Relaxed surfaces of Ir4GaGe3 (Pm)

Miller indices refer to the conventional cell with roughly a = 5.6 Å, b = 3.4 Å, c = 6.3 Å, beta = 90.0°. A slab's termination, or an adsorbate's site, needn't be the most stable one. Unless it was free, the lattice is the bulk crystal's, which may come from another functional.

A (011) slab with O added as an adsorbate (Ga3Ge9Ir12O), relaxed in RPBE with the first 14 atoms held:
25
Lattice="5.61 0 0 0.0234 7.3143 0 0 0 22.8735" pbc="T T F"
Ge 3.859 0.533 6.168
Ga 4.565 4.195 6.23
Ir 0.067 2.072 6.905
Ir 2.739 5.788 6.968
Ir 2.826 2.574 7.122
Ir 5.592 6.29 7.161
Ge 1.079 4.147 8.03
Ge 1.703 0.536 8.072
Ga 4.51 2.269 9.121
Ge 3.946 5.903 9.107
Ir 0.043 0.173 10.039
Ir 2.789 3.911 10.087
Ir 2.835 0.61 10.296
Ir 0.014 4.296 10.313
Ge 1.111 2.207 11.254
Ge 1.684 5.923 11.312
Ga 4.534 0.386 12.252
Ge 3.834 4.02 12.341
Ir 2.745 1.954 13.269
Ir 0.058 5.581 13.261
Ir 5.565 2.474 13.414
Ir 2.88 6.071 13.465
Ge 1.753 4.011 14.298
Ge 0.468 0.339 14.545
O 2.36 0.416 14.697

A (011) slab with O added as an adsorbate (Ga3Ge9Ir12O), relaxed in RPBE with the first 14 atoms held:
25
Lattice="5.61 0 0 0.0234 7.3143 0 0 0 22.8735" pbc="T T F"
Ge 1.759 3.956 6.159
Ge 1.037 0.297 6.26
Ir 2.891 6.019 6.921
Ir 5.553 2.407 6.957
Ir 2.756 1.922 7.141
Ir 0.061 5.525 7.14
Ga 4.507 0.32 8.073
Ge 3.914 3.975 8.069
Ge 1.093 2.208 9.137
Ge 1.715 5.916 9.107
Ir 2.835 0.61 10.077
Ir 0.014 4.296 10.06
Ir 0.043 0.173 10.334
Ir 2.789 3.911 10.286
Ga 4.529 2.267 11.317
Ge 3.935 5.915 11.259
Ge 1.709 0.626 12.295
Ge 1.021 4.17 12.355
Ir 5.585 6.364 13.149
Ir 2.875 2.684 13.215
Ir 2.703 5.796 13.393
Ir 0.097 2.017 13.63
Ge 3.775 0.555 14.182
Ga 4.514 4.399 14.398
O 0.072 3.233 15.209

A (011) slab with O added as an adsorbate (Ga3Ge9Ir12O), relaxed in RPBE with the first 14 atoms held:
25
Lattice="5.61 0 0 0.0234 7.3143 0 0 0 22.8735" pbc="T T F"
Ge 1.759 3.956 6.159
Ge 1.037 0.297 6.26
Ir 2.891 6.019 6.921
Ir 5.553 2.407 6.957
Ir 2.756 1.922 7.141
Ir 0.061 5.525 7.14
Ga 4.507 0.32 8.073
Ge 3.914 3.975 8.069
Ge 1.093 2.208 9.137
Ge 1.715 5.916 9.107
Ir 2.835 0.61 10.077
Ir 0.014 4.296 10.06
Ir 0.043 0.173 10.334
Ir 2.789 3.911 10.286
Ga 4.477 2.264 11.292
Ge 3.957 5.91 11.277
Ge 1.746 0.556 12.319
Ge 1.093 4.176 12.349
Ir 5.589 6.328 13.202
Ir 2.819 2.592 13.261
Ir 2.747 5.824 13.391
Ir 0.065 2.082 13.452
Ga 4.567 4.221 14.185
Ge 3.925 0.558 14.524
O 3.555 0.452 16.167
